Relaxed crystal structures

Na6Sr18ScRu5O36 (P-3), relaxed in r2SCAN:
{"group": "P-3", "cell": {"a": 9.658, "c": 11.522}, "sites": [["Na", "2c", 0, 0, 0.2471], ["Na", "2d", "1/3", "2/3", 0.0851], ["Na", "2d", "1/3", "2/3", 0.5854], ["Sr", "6g", 0.0012, 0.3586, 0.2487], ["Sr", "6g", 0.0228, 0.3264, 0.9174], ["Sr", "6g", 0.0233, 0.691, 0.4159], ["Sc", "1a", 0, 0, 0], ["Ru", "1b", 0, 0, 0.5], ["Ru", "2d", "1/3", "2/3", 0.3359], ["Ru", "2d", "1/3", "2/3", 0.8351], ["O", "6g", 0.0231, 0.8463, 0.598], ["O", "6g", 0.0281, 0.1924, 0.1049], ["O", "6g", 0.1572, 0.639, 0.9325], ["O", "6g", 0.1581, 0.5117, 0.4352], ["O", "6g", 0.178, 0.6844, 0.2376], ["O", "6g", 0.1816, 0.4898, 0.7353]]}

Na6Sr18CdRu5O36 (P-3), relaxed in r2SCAN:
{"group": "P-3", "cell": {"a": 9.662, "c": 11.537}, "sites": [["Na", "2c", 0, 0, 0.2474], ["Na", "2d", "1/3", "2/3", 0.0849], ["Na", "2d", "1/3", "2/3", 0.5848], ["Sr", "6g", 0.0005, 0.361, 0.7483], ["Sr", "6g", 0.0238, 0.3318, 0.4159], ["Sr", "6g", 0.0243, 0.6943, 0.9171], ["Cd", "1a", 0, 0, 0], ["Ru", "1b", 0, 0, 0.5], ["Ru", "2d", "1/3", "2/3", 0.3355], ["Ru", "2d", "1/3", "2/3", 0.8348], ["O", "6g", 0.0229, 0.1769, 0.5982], ["O", "6g", 0.0292, 0.833, 0.1081], ["O", "6g", 0.1569, 0.5165, 0.9328], ["O", "6g", 0.1573, 0.6451, 0.4349], ["O", "6g", 0.1783, 0.4928, 0.2371], ["O", "6g", 0.1804, 0.6907, 0.7345]]}

Na6Sr18PbRu5O36 (P-3), relaxed in r2SCAN:
{"group": "P-3", "cell": {"a": 9.688, "c": 11.544}, "sites": [["Na", "2c", 0, 0, 0.2505], ["Na", "2d", "1/3", "2/3", 0.085], ["Na", "2d", "1/3", "2/3", 0.5849], ["Sr", "6g", 0.0001, 0.3592, 0.7486], ["Sr", "6g", 0.0236, 0.3324, 0.416], ["Sr", "6g", 0.0242, 0.6894, 0.9171], ["Pb", "1a", 0, 0, 0], ["Ru", "1b", 0, 0, 0.5], ["Ru", "2d", "1/3", "2/3", 0.3358], ["Ru", "2d", "1/3", "2/3", 0.8341], ["O", "6g", 0.0236, 0.177, 0.5979], ["O", "6g", 0.0345, 0.8359, 0.1081], ["O", "6g", 0.1574, 0.5159, 0.9327], ["O", "6g", 0.1581, 0.6464, 0.4351], ["O", "6g", 0.1778, 0.4942, 0.2376], ["O", "6g", 0.1805, 0.6907, 0.7345]]}

Na6TlSr18Ru5O36 (P-3), relaxed in r2SCAN:
{"group": "P-3", "cell": {"a": 9.681, "c": 11.54}, "sites": [["Na", "2c", 0, 0, 0.2504], ["Na", "2d", "1/3", "2/3", 0.0843], ["Na", "2d", "1/3", "2/3", 0.5842], ["Tl", "1a", 0, 0, 0], ["Sr", "6g", 0.0011, 0.3612, 0.7468], ["Sr", "6g", 0.0238, 0.3316, 0.416], ["Sr", "6g", 0.0255, 0.6889, 0.9173], ["Ru", "1b", 0, 0, 0.5], ["Ru", "2d", "1/3", "2/3", 0.3349], ["Ru", "2d", "1/3", "2/3", 0.8336], ["O", "6g", 0.0228, 0.1772, 0.5984], ["O", "6g", 0.0367, 0.8368, 0.1089], ["O", "6g", 0.157, 0.5143, 0.9325], ["O", "6g", 0.1574, 0.6447, 0.4344], ["O", "6g", 0.178, 0.4934, 0.2369], ["O", "6g", 0.1798, 0.6901, 0.7338]]}

Na6Sr18MgRu5O36 (P-3), relaxed in r2SCAN:
{"group": "P-3", "cell": {"a": 9.633, "c": 11.532}, "sites": [["Na", "2c", 0, 0, 0.244], ["Na", "2d", "1/3", "2/3", 0.0858], ["Na", "2d", "1/3", "2/3", 0.5858], ["Sr", "6g", 0.0012, 0.3598, 0.2491], ["Sr", "6g", 0.0216, 0.319, 0.917], ["Sr", "6g", 0.0235, 0.6916, 0.4159], ["Mg", "1a", 0, 0, 0], ["Ru", "1b", 0, 0, 0.5], ["Ru", "2d", "1/3", "2/3", 0.3362], ["Ru", "2d", "1/3", "2/3", 0.8363], ["O", "6g", 0.0219, 0.1898, 0.1055], ["O", "6g", 0.0229, 0.8459, 0.598], ["O", "6g", 0.1567, 0.637, 0.9324], ["O", "6g", 0.1576, 0.512, 0.4357], ["O", "6g", 0.1783, 0.6857, 0.2378], ["O", "6g", 0.1818, 0.4903, 0.7362]]}

Na6Sr18InRu5O36 (P-3), relaxed in r2SCAN:
{"group": "P-3", "cell": {"a": 9.67, "c": 11.537}, "sites": [["Na", "2c", 0, 0, 0.247], ["Na", "2d", "1/3", "2/3", 0.0856], ["Na", "2d", "1/3", "2/3", 0.5857], ["Sr", "6g", 0.0008, 0.3595, 0.25], ["Sr", "6g", 0.0232, 0.3273, 0.9174], ["Sr", "6g", 0.0233, 0.6913, 0.4158], ["In", "1a", 0, 0, 0], ["Ru", "1b", 0, 0, 0.5], ["Ru", "2d", "1/3", "2/3", 0.3365], ["Ru", "2d", "1/3", "2/3", 0.8353], ["O", "6g", 0.0233, 0.8465, 0.5977], ["O", "6g", 0.0308, 0.198, 0.1077], ["O", "6g", 0.1575, 0.6388, 0.9325], ["O", "6g", 0.1584, 0.5116, 0.4358], ["O", "6g", 0.1777, 0.6832, 0.2384], ["O", "6g", 0.1818, 0.4899, 0.7355]]}

Na6Sr18FeRu5O36 (P-3), relaxed in r2SCAN:
{"group": "P-3", "cell": {"a": 9.605, "c": 11.484}, "sites": [["Na", "2c", 0, 0, 0.2476], ["Na", "2d", "1/3", "2/3", 0.0827], ["Na", "2d", "1/3", "2/3", 0.5829], ["Sr", "6g", 0.0004, 0.3578, 0.7509], ["Sr", "6g", 0.0249, 0.3333, 0.4166], ["Sr", "6g", 0.0249, 0.695, 0.9171], ["Fe", "1a", 0, 0, 0], ["Ru", "1b", 0, 0, 0.5], ["Ru", "2d", "1/3", "2/3", 0.3325], ["Ru", "2d", "1/3", "2/3", 0.8333], ["O", "6g", 0.019, 0.8498, 0.0955], ["O", "6g", 0.0225, 0.1773, 0.6], ["O", "6g", 0.1553, 0.643, 0.4322], ["O", "6g", 0.1557, 0.5113, 0.9328], ["O", "6g", 0.1784, 0.6893, 0.7334], ["O", "6g", 0.1795, 0.488, 0.2328]]}
